Relaxed surfaces of NFO2 (Aea2)

Miller indices refer to the conventional cell with roughly a = 5.5 Å, b = 5.7 Å, c = 7.8 Å. A slab's termination, or an adsorbate's site, needn't be the most stable one. Unless it was free, the lattice is the bulk crystal's, which may come from another functional.

A (011) slab (6 F, 6 N and 12 O atoms), relaxed in r2SCAN+rVV10 with the first 8 atoms held:
24
Lattice="4.8533 0 0 0 5.5289 0 0 0 25.9476" pbc="T T F"
O 1.456 3.53 10.98
N 1.533 2.764 11.866
O 2.33 1.999 12.26
F 0.301 2.764 12.707
O 2.999 4.764 13.24
N 3.076 0 14.126
O 3.873 0.765 14.52
F 1.844 0 14.967
O 2.547 3.413 7.655
O 4.504 2.542 8.074
N 3.344 2.699 8.125
O 0.422 5.312 8.746
F 2.703 1.682 9.049
N 4.819 5.52 9.805
F 3.641 4.622 10.079
O 0.172 0.704 10.709
O 4.639 3.554 15.487
O 1.64 2.652 16.193
N 0.51 2.973 16.205
F 4.669 2.518 17.438
O 3.292 5.378 17.414
F 1.117 5.22 17.863
N 2.48 0.327 18.107
O 2.419 1.149 18.936

A (010) slab (8 F, 8 N and 16 O atoms), relaxed in r2SCAN+rVV10 with the first 16 atoms held:
32
Lattice="5.5289 0 0 0 8.0161 0 0 0 22.6796" pbc="T T F"
O 4.764 3.585 9.197
O 3.53 7.593 9.197
N 2.764 0.012 9.971
F 2.764 1.505 9.971
N 0 4.02 9.971
F 0 5.513 9.971
O 0.765 3.585 10.746
O 1.999 7.593 10.746
O 3.53 3.585 11.934
O 4.764 7.593 11.934
N 0 0.012 12.708
F 0 1.505 12.708
N 2.764 4.02 12.708
F 2.764 5.513 12.708
O 1.999 3.585 13.483
O 0.765 7.593 13.483
O 3.466 3.557 6.374
O 4.827 7.565 6.374
N 2.756 3.953 7.218
N 0.008 7.962 7.218
F 5.373 1.417 7.436
F 2.92 5.425 7.436
O 1.946 3.499 7.936
O 0.818 7.508 7.936
O 4.711 3.499 14.743
O 3.583 7.508 14.743
F 2.609 1.417 15.244
F 0.156 5.425 15.244
N 5.521 3.953 15.462
N 2.773 7.962 15.462
O 0.702 3.557 16.306
O 2.063 7.565 16.306

A (102) slab (8 F, 8 N and 16 O atoms), relaxed in r2SCAN+rVV10 with the first 12 atoms held:
32
Lattice="5.4736 0 0 -2.7368 6.8288 0 0 0 26.2876" pbc="T T F"
O -0.775 4.105 11.328
F 2.737 1.355 11.715
N 0 4.469 12.129
O 0.775 5.344 12.226
O -1.962 6.344 12.95
F 0 3.593 13.337
O 4.699 0.754 13.848
N 2.737 6.707 13.752
O 1.962 1.753 14.573
F 2.737 5.832 14.96
N 2.737 2.117 15.374
O 3.511 2.992 15.471
O -0.301 5.168 6.594
N -0.186 4.436 7.503
O 0.611 3.68 7.907
O 1.944 6.564 7.926
F -1.406 4.48 8.394
N 2.676 6.759 8.827
O 0.898 0.588 9
O 3.549 1.832 9.723
F 2.297 5.998 10.023
N 2.755 2.198 10.51
O 1.969 3.07 10.564
O 0.732 4.191 16.115
F 2.742 1.233 16.572
O 0.018 1.224 16.846
N 0.103 4.462 17.071
O -0.788 5.18 17.323
N 0.154 0.665 17.868
F 1.944 6.309 17.97
F 0.545 3.684 18.259
O 0.814 0.765 18.826

A (001) slab (6 F, 6 N and 12 O atoms), relaxed in r2SCAN+rVV10 with the first 8 atoms held:
24
Lattice="5.4736 0 0 0 5.5289 0 0 0 22.8639" pbc="T T F"
O 3.511 0.765 10.468
O 0.775 1.999 10.468
O 4.699 3.53 10.468
O 1.962 4.764 10.468
N 2.737 0 10.904
N 0 2.764 10.904
F 2.737 0 12.396
F 0 2.764 12.396
O 0.784 0.754 6.434
O 3.52 2.01 6.434
O 1.953 3.519 6.434
O 4.69 4.774 6.434
N 0 0 6.881
N 2.737 2.764 6.881
F 0 0 8.346
F 2.737 2.764 8.346
O 0.773 0.765 14.511
O 3.51 2 14.511
O 1.964 3.529 14.511
O 4.7 4.764 14.511
N 0 0 14.96
N 2.737 2.764 14.96
F 0 0 16.424
F 2.737 2.764 16.424
